Relaxed structures: ZrS2Br2

One point defect at a time was put into a sheet of ZrS2Br2: S vacancy (site 2 of 2); Zr vacancy; S-on-Br antisite. The perfect cell has 30 atoms. Its lattice was held, and the atoms relaxed.

A neutral S vacancy (site 2 of 2) in a sheet of ZrS2Br2, 30-atom cell, relaxed in HSE06:
29
Lattice="10.2472 6.0418 0 -10.2472 6.0418 0 0 0 17.043" pbc="T T F"
S -3.261 6.042 6.508
S 3.542 6.042 6.518
Br -2.145 2.482 6.915
Br -5.587 3.491 6.869
Br 1.208 3.563 6.938
Br 1.208 8.52 6.938
Br -5.587 8.592 6.869
Br -2.145 9.601 6.915
S -9.357 6.042 7.14
S 5.183 6.042 7.744
S -1.648 6.042 7.774
Zr -3.448 4.339 8.485
Zr 3.389 4.343 8.487
Zr -3.448 7.745 8.485
Zr 3.389 7.74 8.487
Zr -0.037 1.722 8.551
Zr -0.037 10.362 8.551
S -5.263 6.042 9.168
S 1.609 6.042 9.264
S 8.439 6.042 9.292
Br 2.159 2.434 10.038
Br 2.159 9.65 10.038
Br 5.527 3.5 10.089
Br 5.527 8.583 10.089
Br -1.342 3.546 10.163
Br -1.342 8.538 10.163
S -3.661 6.042 10.444
S 3.265 6.042 10.473
S 10.103 6.042 10.48

A neutral S vacancy (site 2 of 2) in a sheet of ZrS2Br2, 30-atom cell, relaxed in PBEsol:
29
Lattice="10.0424 5.9796 0 -10.0424 5.9796 0 0 0 17.043" pbc="T T F"
S -3.176 5.98 6.51
S 3.491 5.98 6.518
Br -2.126 2.442 6.912
Br -5.495 3.479 6.879
Br 1.158 3.555 6.939
Br 1.158 8.404 6.939
Br -5.495 8.48 6.879
Br -2.126 9.517 6.912
S -9.107 5.98 7.146
S -1.562 5.98 7.798
S 5.131 5.98 7.77
Zr -0.041 1.706 8.541
Zr -3.374 4.291 8.49
Zr 3.321 4.296 8.49
Zr -3.374 7.668 8.49
Zr 3.321 7.664 8.49
Zr -0.041 10.253 8.541
S -5.199 5.98 9.16
S 1.528 5.98 9.245
S 8.214 5.98 9.257
Br 2.137 2.384 10.028
Br 2.137 9.575 10.028
Br 5.438 3.485 10.091
Br 5.438 8.475 10.091
Br -1.29 3.527 10.162
Br -1.29 8.432 10.162
S -3.593 5.98 10.453
S 3.183 5.98 10.48
S 9.87 5.98 10.476

A neutral S vacancy (site 2 of 2) in a sheet of ZrS2Br2, 30-atom cell, relaxed in r2SCAN:
29
Lattice="10.2284 6.0622 0 -10.2284 6.0622 0 0 0 17.043" pbc="T T F"
S -3.247 6.062 6.496
S 3.539 6.062 6.505
Br -2.161 2.477 6.912
Br -5.6 3.518 6.865
Br 1.181 3.589 6.932
Br 1.181 8.536 6.932
Br -5.6 8.607 6.865
Br -2.161 9.647 6.912
S -9.315 6.062 7.149
S 5.188 6.062 7.735
S -1.628 6.062 7.767
Zr -3.439 4.352 8.486
Zr 3.382 4.356 8.484
Zr -3.439 7.772 8.486
Zr 3.382 7.768 8.484
Zr -0.04 1.729 8.552
Zr -0.04 10.396 8.552
S -5.265 6.062 9.175
S 1.59 6.062 9.269
S 8.405 6.062 9.296
Br 2.176 2.427 10.035
Br 2.176 9.697 10.035
Br 5.54 3.525 10.091
Br 5.54 8.599 10.091
Br -1.312 3.573 10.169
Br -1.312 8.551 10.169
S -3.657 6.062 10.455
S 3.253 6.062 10.482
S 10.071 6.062 10.494
